Relaxed point defects in MgZnSeS (Pna21)

Each is one defect in a periodic cell, named by the atoms that it adds and removes. Nearby atoms may have rearranged, and its site needn't be the most stable one. Unless it was free, the lattice is the bulk crystal's, which may come from another functional.

S in place of one Mg atom (Mg11S13Se12Zn12, charge -2), loosely relaxed in r2SCAN+rVV10:
48
Lattice="-6.8668 0 6.5404 0 -8.0197 6.5404 6.8668 8.0197 6.5404" pbc="T T T"
Se 0.502 0.876 2.371
Zn -0.576 -1.089 3.304
S -0.665 -5.269 5.644
S -0.623 2.971 5.645
Se -0.38 -1.031 5.675
S 2.835 1.109 5.708
Se 2.991 4.992 5.741
S -3.968 1.021 5.806
Zn 0.517 1.069 6.331
Mg -2.717 -0.977 6.539
Zn 4.079 2.925 6.464
S 0.163 -3.721 7.737
Se -3.026 -5.017 8.904
Se 0.537 1.064 8.851
Se -2.93 3.12 8.897
Se 3.998 3.058 8.904
S 0.606 5.1 8.92
S -6.246 -2.94 8.977
S -2.821 -1.029 8.995
S 4.063 -1.01 8.988
S 4.045 6.957 9.038
S 0.676 -2.71 9.554
Mg -0.578 -4.935 9.657
Zn 2.83 5.067 9.697
Zn -3.987 -2.936 9.789
Zn 2.952 -2.871 9.83
Zn -0.649 -0.844 9.803
Mg -3.996 0.961 9.795
Mg 2.89 0.952 9.827
Mg -0.556 3.14 9.804
Mg -3.964 -7.12 9.923
Mg 6.386 3.105 9.853
Se -0.48 7.024 12.146
Se -4.07 -3.071 12.158
Se 2.952 4.941 12.152
Se -0.613 -0.854 12.264
S 2.815 1.028 12.264
S -0.559 2.962 12.256
Zn -2.858 -4.968 12.917
Zn -6.227 -6.948 13.012
Mg 0.521 -3.05 12.961
Zn 0.614 1.08 13.033
Zn 4.083 2.908 13.002
Mg -3.038 -0.989 13.062
Mg 4.051 -0.884 13.147
Mg 0.597 4.942 13.109
Se 0.561 0.957 15.463
Zn -0.579 -1.046 16.238

S in place of one Mg atom (Mg11S13Se12Zn12, charge -4), loosely relaxed in r2SCAN+rVV10:
48
Lattice="-6.8668 0 6.5404 0 -8.0197 6.5404 6.8668 8.0197 6.5404" pbc="T T T"
Se 0.429 1.232 2.253
Zn -0.608 -0.86 3.038
Se -0.38 -0.743 5.356
S -0.857 -5.686 5.457
S -0.69 3.079 5.681
S 2.797 1.128 5.785
S -3.849 0.892 5.858
Se 3.288 4.934 5.927
Zn 0.484 1.228 6.335
Zn 4.209 2.818 6.529
Mg -2.474 -1.229 6.734
Zn -2.195 -4.401 6.754
S -0.757 -2.91 7.688
Se 0.469 0.844 8.815
S 0.638 5.027 8.82
Se 3.949 2.934 8.942
Se -2.861 3.034 8.943
S 4.015 6.968 8.943
Se -3.118 -5.011 9.025
S -6.347 -2.91 8.961
S 4.109 -1.087 9.031
S -3.108 -0.982 9.152
Zn -0.73 -1.266 9.534
Mg -0.61 -4.497 9.616
Zn 2.853 5.029 9.616
Mg -0.46 3.02 9.76
Mg 6.353 3.066 9.803
Zn -4.134 -2.956 9.926
Mg 2.82 0.8 9.88
Mg -4.151 1.038 9.892
Mg -3.96 -7.174 9.973
Zn 3.168 -2.973 9.997
S 0.955 -2.726 10.264
Se 2.972 4.957 12.078
Se -0.343 6.915 12.146
S 2.748 0.942 12.245
S -0.478 2.863 12.228
Se -4.314 -3.195 12.323
Se -0.87 -0.862 12.262
Mg 0.645 -2.924 12.721
Zn -6.099 -6.966 12.925
Zn -2.892 -5.024 12.944
Zn 0.605 0.876 12.969
Mg -3.21 -1.067 13.128
Mg 4.16 -0.79 13.054
Mg 0.67 4.818 13.101
Se 0.576 0.907 15.441
Zn -0.508 -1.118 16.23

S in place of one Mg atom (Mg11S13Se12Zn12, charge +1, atomic moments summing to 0.7 μB), relaxed in r2SCAN+rVV10:
48
Lattice="-6.8668 0 6.5404 0 -8.0197 6.5404 6.8668 8.0197 6.5404" pbc="T T T"
Se 0.5 0.904 2.42
Zn -0.609 -1.142 3.145
S -0.634 2.95 5.701
Se 2.87 4.941 5.657
S -0.614 -5.207 5.757
Se -0.475 -0.899 5.759
S -4.025 1.007 5.78
S 2.846 1.074 5.765
Zn 0.665 1.194 6.524
Zn 4.045 2.952 6.493
Mg -2.967 -1.01 6.621
S 0.676 -2.669 6.847
Se -2.95 -4.976 8.921
Se 0.525 1.011 8.94
Se -2.945 3.071 8.929
Se 3.948 3.066 8.93
S 0.568 -2.802 9.014
S -2.878 -1.06 9.048
S 4.03 -1.035 9.035
S 0.578 5.081 9.027
S -6.285 -2.995 9.055
S 4.024 6.932 9.083
Zn -4.064 -2.97 9.714
Mg -0.591 -4.975 9.774
Zn 2.924 -2.908 9.781
Zn -0.701 -0.882 9.795
Zn 2.802 5.047 9.768
Mg -3.995 -7.107 9.876
Mg -4.002 0.945 9.872
Mg 2.903 0.952 9.893
Mg 6.308 3.022 9.902
Mg -0.567 3.118 9.885
Se -3.839 -3.059 12.167
Se -0.516 -0.952 12.196
Se 2.919 4.89 12.208
Se -0.534 6.997 12.225
S 2.825 1.018 12.321
S -0.606 2.915 12.311
Zn -6.29 -7.018 13.019
Zn -2.851 -5.148 13.038
Zn 0.614 1.06 13.044
Zn 4.076 2.872 12.997
Mg 0.506 -3.09 13.139
Mg 0.55 4.888 13.142
Mg 3.968 -0.96 13.159
Mg -2.866 -0.888 13.15
Se 0.516 0.922 15.476
Zn -0.603 -1.066 16.321

S in place of one Mg atom (Mg11S13Se12Zn12, charge -1, atomic moments summing to 0.6 μB), loosely relaxed in r2SCAN+rVV10:
48
Lattice="-6.8668 0 6.5404 0 -8.0197 6.5404 6.8668 8.0197 6.5404" pbc="T T T"
Se 0.516 0.884 2.348
Zn -0.598 -1.071 3.296
S -0.667 -5.268 5.634
Se -0.416 -0.982 5.665
S 2.824 1.106 5.719
S -0.625 3 5.665
Se 2.954 4.988 5.745
S -3.989 1.028 5.772
Zn 0.522 1.089 6.35
Mg -2.756 -0.96 6.537
Zn 4.062 2.929 6.472
S 0.417 -3.678 7.546
Se -2.892 -4.936 8.902
Se 0.522 1.043 8.861
Se -2.917 3.087 8.91
Se 3.964 3.061 8.908
S -6.268 -2.939 8.985
S -2.851 -1.063 9.013
S 4.049 -1.022 9.008
S 0.606 5.106 8.967
S 4.043 6.97 9.029
S 0.692 -2.735 9.427
Mg -0.461 -4.94 9.705
Zn 2.838 5.086 9.715
Zn -4.065 -2.957 9.789
Zn -0.675 -0.857 9.777
Mg -3.995 0.939 9.815
Mg 2.878 0.953 9.842
Mg -0.542 3.131 9.829
Mg 6.348 3.097 9.826
Mg -3.915 -7.066 9.878
Zn 3.006 -2.913 9.863
Se -0.503 7.02 12.15
Se -4.117 -3.108 12.231
Se -0.625 -0.895 12.23
Se 2.94 4.949 12.165
S 2.802 1.038 12.278
S -0.58 2.953 12.272
Zn -6.247 -6.98 12.979
Zn -2.856 -5.033 12.954
Mg 0.513 -3.046 13.049
Zn 0.59 1.071 13.027
Zn 4.06 2.915 12.973
Mg -3.047 -0.969 13.095
Mg 4.029 -0.886 13.142
Mg 0.581 4.937 13.106
Se 0.581 0.972 15.459
Zn -0.571 -1.027 16.247

S in place of one Mg atom (Mg11S13Se12Zn12, charge -3, atomic moments summing to 0.7 μB), relaxed in r2SCAN+rVV10:
48
Lattice="-6.8668 0 6.5404 0 -8.0197 6.5404 6.8668 8.0197 6.5404" pbc="T T T"
Se 0.501 1.033 2.256
Zn -0.559 -1.065 2.955
Se -0.557 -0.583 5.301
S -0.862 -5.648 5.487
S -3.923 0.984 5.772
S 2.815 1.107 5.822
Se 3.158 4.987 5.843
S -0.69 2.963 5.931
Zn 0.594 1.138 6.535
Zn 4.156 2.901 6.497
Zn -1.999 -4.183 6.748
Mg -2.689 -1.043 6.689
S -0.627 -2.448 7.302
S 0.634 5.034 8.831
Se 0.516 0.82 8.94
Se 3.956 2.993 8.912
S 4.044 6.962 8.928
Se -2.916 -4.915 8.971
S -6.262 -3.01 8.968
Se -2.899 3.035 8.989
S 4.063 -1.089 9.058
S -3.064 -1.002 9.154
Zn -0.717 -1.284 9.499
Zn 2.839 5.062 9.635
Mg -0.472 3.038 9.761
Mg 6.345 3.018 9.802
Mg -3.909 -7.109 9.86
Zn 2.996 -2.965 9.934
Mg 2.896 0.878 9.932
Mg -4.093 0.999 9.939
Mg -0.603 -5.021 10.016
Zn -4.057 -2.962 9.952
S 0.72 -3.045 10.055
Se 2.986 4.982 12.097
Se -0.79 -0.88 12.201
S -0.528 2.877 12.229
Se -0.386 6.898 12.158
Se -4.278 -3.141 12.331
S 2.76 1.028 12.292
Mg 0.586 -2.973 12.678
Zn -6.152 -6.999 12.887
Zn -2.957 -5.008 13.035
Mg 4.107 -0.775 13.037
Zn 0.605 0.906 12.958
Mg -3.105 -1.057 13.147
Mg 0.675 4.8 13.083
Se 0.587 0.891 15.435
Zn -0.528 -1.14 16.242

S in place of one Zn atom (Mg12S13Se12Zn11, charge +2), loosely relaxed in r2SCAN+rVV10:
48
Lattice="-6.8668 0 6.5404 0 -8.0197 6.5404 6.8668 8.0197 6.5404" pbc="T T T"
Se 0.413 0.906 2.283
Zn -0.72 -1.253 3.218
Se -0.453 -0.945 5.602
Se 2.953 4.957 5.648
S 2.858 1.071 5.702
S -0.502 2.948 5.726
S -3.77 1.025 5.791
S -0.687 -5.112 5.851
Zn 0.669 1.084 6.49
Zn 4.048 2.936 6.476
Mg 0.634 -3.035 6.609
Mg -2.773 -1.007 6.637
Se 0.485 0.95 8.908
Se -2.921 3.087 8.925
Se 3.931 3.051 8.93
Se -2.933 -4.966 8.972
S 0.609 -2.911 9.022
S 4.017 -1.038 9.037
S 3.981 6.921 9.048
S -6.267 -2.989 9.065
S -2.833 -1.103 9.055
S 0.561 5.084 9.065
Zn 2.836 -2.926 9.747
Zn 2.781 5.03 9.745
Zn -4.037 -2.948 9.812
Zn -0.6 -1.051 9.787
Mg -3.885 0.935 9.808
Mg 2.843 0.936 9.842
Mg 6.294 3.023 9.813
Mg -3.936 -7.108 9.912
Mg -0.579 -4.821 9.862
Mg -0.56 3.067 9.873
Se -3.899 -3.095 12.226
Se -0.504 -0.935 12.224
Se 2.932 4.975 12.195
Se -0.609 7.138 12.247
S 2.799 1.076 12.285
S -0.587 2.978 12.32
S -6.365 -6.922 13.044
Zn -2.698 -5.058 13.042
Zn 0.581 1.086 13.027
Mg 0.578 -3.058 13.141
Mg -2.883 -0.917 13.121
Zn 3.844 2.939 13.108
Mg 3.809 -0.914 13.186
Mg 0.596 4.91 13.178
Se 0.571 0.951 15.499
Zn -0.621 -1.029 16.155

Se in place of one Mg atom (Mg11S12Se13Zn12, charge +2), relaxed in r2SCAN+rVV10:
48
Lattice="-6.8668 0 6.5404 0 -8.0197 6.5404 6.8668 8.0197 6.5404" pbc="T T T"
Se 0.526 0.939 2.413
Zn -0.621 -1.099 3.083
Se -0.454 -0.905 5.629
Se 2.889 4.949 5.662
S -0.595 -5.147 5.757
S -4.005 1.045 5.755
S 2.854 1.092 5.766
S -0.632 2.944 5.755
Zn 4.062 2.967 6.494
Se 0.538 -3.066 6.585
Mg -2.917 -0.96 6.605
Zn 0.688 1.184 6.55
Se 0.524 0.956 8.946
Se -2.914 3.057 8.949
Se 3.933 3.067 8.936
Se -2.908 -4.95 8.96
S -6.283 -2.965 9.017
S 0.632 -2.89 9.035
S -2.854 -1.063 9.036
S 4.039 -1.044 9.048
S 4.019 6.947 9.049
S 0.588 5.077 9.051
Zn -4.07 -2.943 9.644
Mg -3.988 -7.1 9.845
Zn 2.947 -2.931 9.784
Zn -0.66 -0.98 9.765
Mg 6.311 3.042 9.779
Zn 2.813 5.067 9.752
Mg -0.549 -4.971 9.854
Mg -3.973 0.937 9.88
Mg 2.902 0.942 9.887
Mg -0.534 3.088 9.882
Se -3.94 -3.047 12.197
Se -0.525 -0.984 12.182
Se 2.931 4.954 12.204
Se -0.537 7.08 12.211
S 2.846 1.063 12.319
S -0.591 2.932 12.31
Zn 0.611 1.064 13.016
Zn -6.202 -7.045 13.062
Zn -2.823 -5.158 13.092
Mg 3.958 -0.941 13.14
Zn 3.972 2.947 13.06
Mg 0.542 4.937 13.096
Mg 0.536 -3.091 13.167
Mg -2.854 -0.834 13.184
Se 0.523 0.923 15.458
Zn -0.596 -1.068 16.306

Se in place of one Mg atom (Mg11S12Se13Zn12, charge -2), loosely relaxed in r2SCAN+rVV10:
48
Lattice="-6.8668 0 6.5404 0 -8.0197 6.5404 6.8668 8.0197 6.5404" pbc="T T T"
Se 0.49 0.893 2.375
Zn -0.575 -1.077 3.286
S -0.68 -5.293 5.631
Se -0.367 -0.999 5.646
S 2.842 1.109 5.711
S -0.621 2.964 5.669
S -3.966 1.012 5.816
Se 3.016 4.981 5.767
Zn 0.54 1.08 6.344
Mg -2.691 -0.986 6.539
Zn 4.091 2.912 6.477
Se 0.123 -3.793 7.57
Se -3.042 -5.033 8.902
Se 0.534 1.058 8.858
Se 4.001 3.047 8.917
Se -2.936 3.119 8.909
S 0.605 5.103 8.894
S -6.234 -2.925 8.967
S -2.816 -1.02 8.99
S 4.05 -1.018 8.999
S 4.039 6.95 9.041
S 0.67 -2.704 9.645
Mg -0.591 -4.916 9.695
Zn 2.819 5.057 9.686
Zn -3.97 -2.933 9.767
Zn -0.652 -0.84 9.83
Mg 2.881 0.943 9.832
Mg -4.004 0.958 9.798
Mg -0.553 3.147 9.793
Mg 6.395 3.131 9.831
Mg -3.973 -7.131 9.934
Zn 2.943 -2.875 9.85
Se -4.016 -3.073 12.133
Se 2.96 4.944 12.146
Se -0.48 7.028 12.139
Se -0.63 -0.813 12.293
S 2.81 1.018 12.267
S -0.552 2.978 12.252
Zn -2.855 -4.988 12.943
Mg 0.522 -3.025 12.897
Zn -6.218 -6.97 13.025
Zn 0.615 1.107 13.05
Zn 4.05 2.903 13.002
Mg -3.046 -0.984 13.08
Mg 0.605 4.954 13.099
Mg 4.055 -0.887 13.154
Se 0.553 0.963 15.48
Zn -0.583 -1.055 16.225

Se in place of one Mg atom (Mg11S12Se13Zn12, charge -4), loosely relaxed in r2SCAN+rVV10:
48
Lattice="-6.8668 0 6.5404 0 -8.0197 6.5404 6.8668 8.0197 6.5404" pbc="T T T"
Se 0.53 0.978 2.317
Zn -0.522 -1.038 3.248
Se -0.371 -0.894 5.656
S -3.977 1.1 5.671
S 2.846 1.197 5.729
S -0.555 3.02 5.722
Se 2.964 5.147 5.736
Se 0.113 -4.253 6.213
Zn -2.22 -4.804 6.463
Mg -2.753 -0.863 6.467
Zn 0.581 1.131 6.457
Zn 3.998 3.102 6.504
Se -2.873 -4.897 8.872
S -2.794 -0.944 8.946
Se -2.9 3.149 8.904
Se 4.042 3.163 8.92
Se 0.67 1.034 8.956
S 0.622 5.106 8.974
S 4.108 7.028 8.953
S -6.221 -3.007 9.088
S 4.055 -0.986 9.119
S 0.617 -2.783 9.25
Mg -3.942 -7.04 9.749
Zn 2.877 5.148 9.685
Mg -0.478 -4.842 9.763
Zn -3.956 -2.86 9.768
Zn 2.803 -2.838 9.823
Zn -0.569 -0.933 9.807
Mg -3.982 1.006 9.809
Mg -0.511 3.104 9.829
Mg 3.09 1.067 10.194
Mg 6.36 3.092 10.322
S 5.151 1.37 11.693
Se -3.821 -2.963 12.137
Se 3.078 4.953 12.155
Se -0.778 -0.94 12.266
S -0.683 2.93 12.268
Se -0.26 6.705 12.327
S 2.338 0.965 12.485
Zn -6.378 -6.695 12.857
Zn -2.828 -4.979 12.917
Mg 0.54 -2.96 13.037
Mg 4.161 -0.601 12.989
Mg -3.092 -0.87 13.235
Zn 0.259 0.987 13.181
Mg 0.764 4.641 13.226
Se 0.478 0.985 15.607
Zn -0.569 -1.071 16.478

Se in place of one Mg atom (Mg11S12Se13Zn12, charge +1, atomic moments summing to 0.7 μB), loosely relaxed in r2SCAN+rVV10:
48
Lattice="-6.8668 0 6.5404 0 -8.0197 6.5404 6.8668 8.0197 6.5404" pbc="T T T"
Se 0.537 0.958 2.398
Zn -0.597 -1.09 3.092
Se -0.488 -0.836 5.593
S -0.626 -5.214 5.715
Se 2.907 4.949 5.67
S -3.989 1.061 5.75
S 2.878 1.085 5.762
S -0.602 2.955 5.778
Zn 0.696 1.165 6.523
Zn 4.075 2.96 6.488
Mg -2.883 -0.938 6.589
Se 0.067 -3.063 6.777
Se -2.895 -4.952 8.925
Se 0.537 0.944 8.934
Se -2.901 3.052 8.938
Se 3.956 3.06 8.932
S -6.255 -2.952 9.004
S -2.836 -1.072 9.026
S 4.055 -1.051 9.041
S 0.605 5.075 9.045
S 4.032 6.95 9.033
S 0.641 -2.899 9.134
Zn -4.041 -2.953 9.738
Zn 2.834 5.066 9.746
Mg -3.961 -7.088 9.847
Zn 2.949 -2.941 9.779
Zn -0.65 -0.998 9.797
Mg 6.341 3.068 9.786
Mg -0.553 -4.965 9.886
Mg -3.958 0.927 9.869
Mg 2.91 0.932 9.869
Mg -0.525 3.076 9.861
Se -3.958 -3.066 12.19
Se -0.541 -0.954 12.218
Se 2.959 4.951 12.194
Se -0.517 7.07 12.204
S 2.821 1.039 12.302
S -0.577 2.95 12.299
Zn -6.181 -7.029 13.043
Zn -2.837 -5.074 13.042
Zn 0.597 1.071 13.026
Zn 3.993 2.905 13.02
Mg 3.975 -0.94 13.129
Mg 0.575 4.943 13.095
Mg 0.543 -3.067 13.152
Mg -2.91 -0.921 13.154
Se 0.541 0.935 15.466
Zn -0.583 -1.066 16.296

Se in place of one Mg atom (Mg11S12Se13Zn12, charge -1, atomic moments summing to 0.6 μB), relaxed in r2SCAN+rVV10:
48
Lattice="-6.8668 0 6.5404 0 -8.0197 6.5404 6.8668 8.0197 6.5404" pbc="T T T"
Se 0.512 0.913 2.355
Zn -0.597 -1.042 3.28
S -0.699 -5.367 5.59
Se -0.411 -0.935 5.643
S 2.825 1.115 5.728
S -0.622 3.016 5.706
Se 2.959 4.988 5.749
S -3.973 1.032 5.772
Zn 0.533 1.112 6.374
Mg -2.735 -0.949 6.547
Zn 4.063 2.936 6.477
Se 0.319 -3.8 7.312
Se -2.886 -4.936 8.903
Se 0.521 1.038 8.878
Se -2.924 3.1 8.93
Se 3.965 3.059 8.915
S -6.265 -2.921 8.98
S -2.843 -1.049 9.016
S 4.055 -1.02 9.02
S 0.612 5.106 8.974
S 4.044 6.97 9.029
S 0.679 -2.738 9.442
Zn 2.841 5.087 9.717
Mg -0.464 -4.91 9.77
Zn -4.053 -2.941 9.766
Zn -0.662 -0.881 9.803
Mg -3.994 0.945 9.825
Mg 2.875 0.947 9.842
Mg -0.543 3.131 9.832
Mg 6.358 3.109 9.781
Mg -3.909 -7.064 9.879
Zn 2.955 -2.894 9.858
Se -4.083 -3.102 12.202
Se 2.964 4.957 12.17
Se -0.498 6.999 12.153
Se -0.643 -0.88 12.258
S 2.799 1.026 12.28
S -0.576 2.956 12.28
Zn -6.209 -7.035 12.995
Zn -2.851 -5.027 12.987
Mg 0.522 -3.019 13.049
Zn 0.586 1.069 13.03
Zn 4.023 2.906 12.984
Mg -3.058 -0.959 13.115
Mg 4.033 -0.895 13.143
Mg 0.599 4.929 13.103
Se 0.588 0.97 15.464
Zn -0.569 -1.031 16.248

Se in place of one Mg atom (Mg11S12Se13Zn12, charge -3, atomic moments summing to 0.7 μB), loosely relaxed in r2SCAN+rVV10:
48
Lattice="-6.8668 0 6.5404 0 -8.0197 6.5404 6.8668 8.0197 6.5404" pbc="T T T"
Se 0.534 1.003 2.313
Zn -0.528 -1.008 3.262
Se -0.379 -0.899 5.667
S -3.968 1.108 5.659
S 2.826 1.187 5.736
Se 2.961 5.107 5.728
S -0.571 3.03 5.752
Se 0.217 -4.327 6.049
Zn -2.217 -4.633 6.533
Mg -2.748 -0.834 6.5
Zn 0.567 1.131 6.482
Zn 4.013 3.072 6.482
Se -2.844 -4.841 8.901
Se -2.892 3.155 8.915
Se 4.029 3.153 8.911
S -2.813 -0.959 8.973
Se 0.655 1.013 8.962
S 0.643 5.098 9.003
S 4.115 7.041 8.962
S -6.231 -2.97 9.062
S 0.628 -2.806 9.149
S 4.066 -0.965 9.145
Mg -3.931 -7.017 9.731
Zn 2.902 5.158 9.683
Mg -0.452 -4.831 9.823
Zn -3.999 -2.843 9.801
Zn 2.796 -2.834 9.821
Zn -0.569 -0.977 9.784
Mg -3.972 1.013 9.82
Mg -0.505 3.091 9.838
Mg 3.062 1.079 10.155
Mg 6.346 3.091 10.175
S 5.182 1.539 11.855
Se -3.975 -2.985 12.213
Se -0.826 -1.013 12.249
Se 3.074 5.003 12.164
S -0.649 2.902 12.282
Se -0.283 6.748 12.287
S 2.365 0.863 12.429
Zn -6.311 -6.839 12.876
Zn -2.838 -4.976 12.951
Mg 4.158 -0.654 13.011
Mg 0.555 -2.97 13.081
Zn 0.271 0.918 13.131
Mg 0.745 4.675 13.207
Mg -3.134 -0.866 13.265
Se 0.488 0.983 15.569
Zn -0.551 -1.072 16.426

Mg in place of one S atom (Mg13S11Se12Zn12, charge +2), relaxed in r2SCAN+rVV10:
48
Lattice="-6.8668 0 6.5404 0 -8.0197 6.5404 6.8668 8.0197 6.5404" pbc="T T T"
Se 0.546 1.018 2.42
Zn -0.646 -0.938 3.217
Mg 0.432 -3.193 5.198
S -0.672 -5.221 5.659
Se 2.889 4.94 5.736
Se -0.495 -0.926 5.785
S 2.828 1.031 5.805
S -4.011 1.062 5.826
S -0.641 3.003 5.771
Zn 0.607 1.226 6.502
Zn 4.02 2.925 6.504
Mg -2.913 -0.943 6.711
Mg 1.364 -1.579 7.761
Se 3.806 3.06 8.938
Se -2.827 -4.937 9.019
S 3.859 -1.098 9.013
Se 0.45 0.79 8.951
Se -2.981 3.082 9.013
S -2.735 -1.117 9.148
S 4.008 6.941 9.125
S -6.323 -2.998 9.231
S 0.541 4.997 9.169
Mg 6.162 2.819 9.726
Mg -0.397 -4.733 9.846
Zn -3.976 -2.948 9.773
Zn -0.444 -1.497 9.808
Mg -3.951 -7.073 9.926
Zn 2.668 -2.995 9.887
Mg -3.946 0.883 9.896
Mg 2.83 0.947 9.945
Zn 2.781 5.085 9.88
Mg -0.602 3.003 9.966
Se -0.389 -1.039 12.201
Se 2.891 4.971 12.321
Se -0.557 7.025 12.286
Se -4.01 -2.975 12.389
S 2.86 1.076 12.371
S -0.597 2.874 12.407
Zn -6.249 -6.99 13.035
Zn -2.86 -5.088 13.119
Mg -2.679 -0.842 13.099
Zn 0.655 1.01 13.06
Zn 4.028 2.97 13.094
Mg 3.946 -0.932 13.217
Mg 0.509 4.901 13.208
Mg 0.556 -3.129 13.291
Se 0.536 0.791 15.491
Zn -0.671 -1.153 16.387

Mg in place of one S atom (Mg13S11Se12Zn12, charge +4), relaxed in r2SCAN+rVV10:
48
Lattice="-6.8668 0 6.5404 0 -8.0197 6.5404 6.8668 8.0197 6.5404" pbc="T T T"
Se 0.455 0.901 2.273
Zn -0.684 -1.031 3.241
Mg 0.534 -3.171 5.459
S -0.676 -5.232 5.587
Se 2.835 5.011 5.579
Se -0.569 -0.963 5.698
S -4.068 1.043 5.706
S 2.856 1.031 5.751
S -0.579 2.813 5.81
Zn 4.081 2.863 6.39
Mg -2.979 -0.989 6.457
Zn 0.655 0.953 6.458
Se 3.936 3.314 8.748
Se -3.01 -4.976 8.83
S -3.042 -1.06 8.919
Se -2.774 2.826 8.908
Se 0.685 0.723 8.977
S 0.521 5.024 9
S 3.928 -1.027 9.106
S 3.969 7.004 9.087
S -6.297 -2.976 9.234
Mg 6.247 2.956 9.692
Mg -4.101 -7.074 9.825
Zn 3.592 -3.155 9.837
Zn -3.991 -2.989 9.787
Zn -1.117 -0.593 9.84
Mg 3.157 1.27 9.802
Zn 2.71 5.192 9.77
Mg -4.158 0.897 9.867
Mg -0.382 2.95 9.862
Mg -0.869 -5.421 9.994
Mg 1.789 -0.947 10.891
Se -0.536 -1.026 12.133
Se -3.85 -3.128 12.233
S 2.786 0.947 12.215
Se 2.828 4.878 12.171
Se -0.514 6.968 12.22
S -0.582 2.934 12.283
Zn -6.281 -7.008 12.913
Zn -2.835 -5.194 12.996
Zn 0.558 1.084 13.037
Zn 4.067 2.984 12.951
Mg 0.465 -3.214 13.154
Mg -2.981 -0.97 13.171
Mg 4.071 -0.917 13.241
Mg 0.538 4.898 13.267
Se 0.423 0.826 15.406
Zn -0.614 -1.143 16.357

Mg in place of one S atom (Mg13S11Se12Zn12, charge -2), relaxed in r2SCAN+rVV10:
48
Lattice="-6.8668 0 6.5404 0 -8.0197 6.5404 6.8668 8.0197 6.5404" pbc="T T T"
Se 0.409 1.111 2.354
Zn -0.64 -0.931 3.18
Se -0.445 -0.934 5.585
S -3.958 1.066 5.736
Se 3.108 4.982 5.732
S -0.474 -4.97 5.76
S 2.953 1.056 5.759
S -0.498 2.868 5.827
Zn 0.716 1.024 6.531
Zn 4.13 2.952 6.509
Mg -2.785 -0.919 6.596
Mg 0.684 -2.972 6.803
Se -2.932 -4.963 8.85
S -6.463 -2.915 8.932
Se -2.792 3.003 8.879
S 4.043 -1.135 9.002
S -3.187 -1.015 8.976
Se 0.597 0.854 8.961
Se 3.97 3.062 8.956
S 0.615 5.062 8.993
S 3.998 7.001 9.012
Mg 0.456 -1.724 9.412
Zn -4.272 -3.011 9.542
Zn 2.829 5.096 9.712
Mg -3.96 -7.045 9.847
Mg 2.993 0.874 9.798
Mg -0.452 3.013 9.826
Mg -0.342 -4.603 9.921
Zn 2.184 -3.733 9.874
Mg -4.091 1.044 9.85
Mg 6.316 3.09 9.882
Zn -1.776 -2.468 10.37
Se -3.824 -3.068 12.057
Se -0.333 -0.903 12.17
Se 2.967 4.985 12.167
Se -0.437 7.151 12.151
S 2.955 1.091 12.252
S -0.5 2.951 12.281
Zn -6.186 -6.88 13.012
Zn -2.721 -5.101 12.993
Mg 0.676 -3.108 13.038
Zn 0.733 1.101 13.048
Zn 4.144 2.971 12.969
Mg 0.569 4.993 13.042
Mg -2.743 -0.935 13.147
Mg 4.075 -0.891 13.121
Se 0.535 0.985 15.493
Zn -0.643 -1.077 16.224

Mg in place of one S atom (Mg13S11Se12Zn12, charge -4), relaxed in r2SCAN+rVV10:
48
Lattice="-6.8668 0 6.5404 0 -8.0197 6.5404 6.8668 8.0197 6.5404" pbc="T T T"
Se 0.395 0.793 2.434
Zn -0.631 -1.194 3.304
S -0.606 -5.126 5.746
Se -0.456 -0.997 5.714
Se 3.03 5.04 5.721
S 2.869 1.122 5.759
S -0.665 2.801 5.766
S -4.014 1.062 5.895
Zn 4.05 3.031 6.458
Zn 0.659 1.094 6.552
Mg -2.791 -0.927 6.743
Mg 0.537 -3.167 6.864
Se -3.157 -5.029 8.934
Se 4.081 3.311 8.938
S 4.087 -0.73 9.002
Se 0.728 1.008 8.994
Se -2.796 3.12 9.03
S 0.544 5.061 9.041
S -6.26 -3.01 9.063
S -2.998 -0.938 9.105
S 3.993 7.012 9.139
Zn 1.455 -3.913 9.178
Zn -0.597 -2.551 9.192
Mg 1.742 -1.41 9.379
Mg -0.734 -5.092 9.804
Zn -3.986 -2.858 9.8
Mg -4.062 1.095 9.834
Zn 2.689 5.17 9.758
Mg 3.079 1.274 9.899
Mg 6.392 3.04 9.892
Mg -0.46 3.054 9.911
Mg -4.031 -7.108 10.025
Mg 0.549 -3.108 11.695
Se -3.946 -3.051 12.221
Se -0.496 -0.836 12.21
Se 2.942 5.011 12.245
S 2.873 1.097 12.338
Se -0.536 7.081 12.262
S -0.519 2.949 12.382
Zn -6.259 -6.949 13.116
Mg -2.803 -0.894 13.09
Zn 0.626 1.019 13.129
Zn 4.067 2.979 13.072
Zn -2.791 -5.027 13.182
Mg 3.955 -0.92 13.231
Mg 0.561 4.968 13.166
Se 0.528 0.893 15.587
Zn -0.638 -1.165 16.329

Mg in place of one S atom (Mg13S11Se12Zn12, charge +3, atomic moments summing to 0.3 μB), relaxed in r2SCAN+rVV10:
48
Lattice="-6.8668 0 6.5404 0 -8.0197 6.5404 6.8668 8.0197 6.5404" pbc="T T T"
Se 0.512 0.924 2.389
Zn -0.671 -1.009 3.253
Mg 0.437 -3.202 5.28
S -0.677 -5.231 5.703
Se -0.503 -0.926 5.819
S 2.838 1.001 5.835
S -4.036 1.084 5.792
S -0.652 2.997 5.765
Se 2.94 4.919 5.752
Zn 0.596 1.218 6.444
Zn 4.039 2.895 6.543
Mg -2.96 -0.937 6.629
Mg 1.474 -1.44 7.779
Se 0.533 0.865 8.915
Se -2.952 -4.932 8.99
S 3.892 -1.072 8.986
Se -2.894 2.979 8.983
Se 3.807 3.049 8.956
S -2.903 -1.074 9.08
S 0.55 5.01 9.093
S 3.992 6.935 9.149
S -6.346 -3.023 9.279
Zn -4.019 -2.946 9.834
Zn -0.759 -1.003 9.808
Mg 6.15 2.832 9.778
Mg -4.02 -7.094 9.898
Mg -0.632 -5.074 9.888
Mg -4.034 0.909 9.939
Zn 2.769 5.074 9.862
Zn 3.212 -3.037 9.965
Mg 2.89 0.947 10.005
Mg -0.531 3.033 9.971
Se -0.329 -1.023 12.145
Se 2.866 4.949 12.295
Se -0.551 6.99 12.27
Se -3.987 -2.958 12.407
S 2.871 1.047 12.404
S -0.599 2.883 12.398
Zn -6.264 -7.024 12.999
Zn -2.882 -5.088 13.086
Mg -2.608 -0.851 13.073
Zn 0.66 1.048 13.05
Zn 4.012 2.966 13.064
Mg 0.581 -3.14 13.215
Mg 3.976 -0.943 13.253
Mg 0.513 4.888 13.256
Se 0.488 0.813 15.465
Zn -0.589 -1.144 16.388
